Relaxed surfaces of TiNb2O3 (P4/mmm)

Miller indices refer to the conventional cell with roughly a = 4.2 Å, c = 4.2 Å. A slab's termination, or an adsorbate's site, needn't be the most stable one. Unless it was free, the lattice is the bulk crystal's, which may come from another functional.

A (100) slab (6 Nb, 9 O and 3 Ti atoms), relaxed in RPBE with the first 9 atoms held:
18
Lattice="4.2148 0 0 0 4.2081 0 0 0 25.3003" pbc="T T F"
O 0 0 5.747
Nb 2.107 0 6.163
Ti 0 2.104 6.225
Nb 2.107 2.104 8.124
O 2.107 0 8.201
O 0 2.104 8.212
O 0 0 10.348
Nb 2.107 0 10.348
Ti 0 2.104 10.348
O 2.107 0 12.431
O 0 2.104 12.41
Nb 2.107 2.104 12.377
O 0 0 14.473
Nb 2.107 0 14.609
Ti 0 2.104 14.59
Nb 2.107 2.104 16.526
O 2.107 0 16.646
O 0 2.104 16.588

A (100) slab (6 Nb, 9 O and 3 Ti atoms), relaxed in RPBE with the first 9 atoms held:
18
Lattice="4.2148 0 0 0 4.2081 0 0 0 25.3003" pbc="T T F"
O 2.107 0 6.124
O 0 2.104 6.179
Nb 2.107 2.104 6.242
Nb 2.107 0 8.164
Ti 0 2.104 8.178
O 0 0 8.289
O 2.107 0 10.348
O 0 2.104 10.348
Nb 2.107 2.104 10.348
Nb 2.107 0 12.411
Ti 0 2.104 12.391
O 0 0 12.497
O 2.107 0 14.575
O 0 2.104 14.564
Nb 2.107 2.104 14.656
Ti 0 2.104 16.545
Nb 2.107 0 16.609
O 0 0 17.03

A (100) slab with H added as an adsorbate (1 H, 24 Nb, 36 O and 12 Ti atoms), relaxed in RPBE with the first 36 atoms held:
73
Lattice="-8.4296 0 0 -4.2148 -8.4163 0 0 0 25.3003" pbc="T T F"
O -6.322 -4.208 6.124
O -2.107 -4.208 6.124
O -6.322 0 6.124
O -2.107 0 6.124
Nb -10.537 -6.312 6.242
O -8.43 -6.312 6.179
Nb -6.322 -6.312 6.242
O -4.215 -6.312 6.179
O -8.43 -2.104 6.179
Nb -6.322 -2.104 6.242
O -4.215 -2.104 6.179
Nb -2.107 -2.104 6.242
Ti -8.43 -6.312 8.178
Ti -4.215 -6.312 8.178
Nb -6.322 -4.208 8.164
Nb -2.107 -4.208 8.164
Ti -8.43 -2.104 8.178
Ti -4.215 -2.104 8.178
Nb -6.322 0 8.164
Nb -2.107 0 8.164
O -8.43 -4.208 8.289
O -4.215 -4.208 8.289
O -4.215 0 8.289
O 0 0 8.289
Nb -10.537 -6.312 10.348
O -8.43 -6.312 10.348
Nb -6.322 -6.312 10.348
O -4.215 -6.312 10.348
O -6.322 -4.208 10.348
O -2.107 -4.208 10.348
O -8.43 -2.104 10.348
Nb -6.322 -2.104 10.348
O -4.215 -2.104 10.348
Nb -2.107 -2.104 10.348
O -6.322 0 10.348
O -2.107 0 10.348
Ti -8.429 -6.313 12.393
Ti -4.215 -6.313 12.393
Nb -10.537 -4.215 12.414
Nb -6.322 -4.201 12.414
Ti -8.43 -2.103 12.393
Ti -4.214 -2.103 12.393
Nb -6.322 0 12.423
Nb -2.107 0 12.405
O -8.43 -4.208 12.496
O -4.215 -4.208 12.496
O -4.212 0 12.486
O -0.003 0 12.486
O -6.322 0 14.545
O -8.431 -6.314 14.568
Nb -6.322 -6.301 14.65
O -4.214 -6.314 14.568
O -10.537 -4.222 14.574
O -6.322 -4.195 14.574
O -8.429 -2.103 14.568
O -4.216 -2.103 14.568
Nb -2.107 -2.115 14.65
O -2.107 0 14.552
Nb -10.537 -6.35 14.678
Nb -6.322 -2.066 14.678
Ti -8.41 -6.316 16.547
Ti -4.235 -6.316 16.547
Ti -8.45 -2.101 16.547
Ti -4.195 -2.101 16.547
Nb -10.537 -4.214 16.602
Nb -6.322 -4.202 16.602
Nb -2.107 0 16.573
Nb -6.322 0 16.792
O -8.43 -4.208 17.024
O -4.215 -4.208 17.024
O -4.173 0 16.963
O -0.042 0 16.963
H -6.322 0 18.625

A (100) slab with H added as an adsorbate (1 H, 24 Nb, 36 O and 12 Ti atoms), relaxed in RPBE with the first 36 atoms held:
73
Lattice="-8.4296 0 0 -4.2148 -8.4163 0 0 0 25.3003" pbc="T T F"
O -6.322 -4.208 6.124
O -2.107 -4.208 6.124
O -6.322 0 6.124
O -2.107 0 6.124
Nb -10.537 -6.312 6.242
O -8.43 -6.312 6.179
Nb -6.322 -6.312 6.242
O -4.215 -6.312 6.179
O -8.43 -2.104 6.179
Nb -6.322 -2.104 6.242
O -4.215 -2.104 6.179
Nb -2.107 -2.104 6.242
Ti -8.43 -6.312 8.178
Ti -4.215 -6.312 8.178
Nb -6.322 -4.208 8.164
Nb -2.107 -4.208 8.164
Ti -8.43 -2.104 8.178
Ti -4.215 -2.104 8.178
Nb -6.322 0 8.164
Nb -2.107 0 8.164
O -8.43 -4.208 8.289
O -4.215 -4.208 8.289
O -4.215 0 8.289
O 0 0 8.289
Nb -10.537 -6.312 10.348
O -8.43 -6.312 10.348
Nb -6.322 -6.312 10.348
O -4.215 -6.312 10.348
O -6.322 -4.208 10.348
O -2.107 -4.208 10.348
O -8.43 -2.104 10.348
Nb -6.322 -2.104 10.348
O -4.215 -2.104 10.348
Nb -2.107 -2.104 10.348
O -6.322 0 10.348
O -2.107 0 10.348
Ti -8.43 -6.312 12.39
Ti -4.215 -6.312 12.39
Nb -6.323 -4.205 12.409
Nb -2.108 -4.205 12.41
Ti -8.433 -2.104 12.389
Ti -4.212 -2.104 12.388
Nb -6.323 -0.003 12.409
Nb -2.108 -0.003 12.41
O -8.43 -4.208 12.494
O -4.215 -4.207 12.494
O -4.215 -0.001 12.494
O -0.001 -0.001 12.494
Nb -10.538 -6.319 14.646
O -8.431 -6.312 14.562
Nb -6.323 -6.306 14.646
O -4.216 -6.312 14.562
O -6.323 -4.205 14.575
O -2.109 -4.209 14.575
O -8.432 -2.104 14.567
O -4.215 -2.104 14.568
Nb -2.109 -2.104 14.644
O -6.323 -0.003 14.575
O -2.109 0 14.575
Nb -6.323 -2.104 14.653
Ti -8.431 -6.312 16.54
Ti -4.216 -6.312 16.54
Nb -6.324 -4.199 16.609
Nb -2.109 -4.204 16.61
Ti -8.446 -2.104 16.551
Ti -4.201 -2.104 16.552
Nb -6.324 -0.009 16.609
Nb -2.109 -0.004 16.61
O -8.437 -8.409 17.019
O -4.211 -8.409 17.018
O -8.426 -4.216 17.018
O -4.222 -4.216 17.019
H -2.11 -2.104 17.06
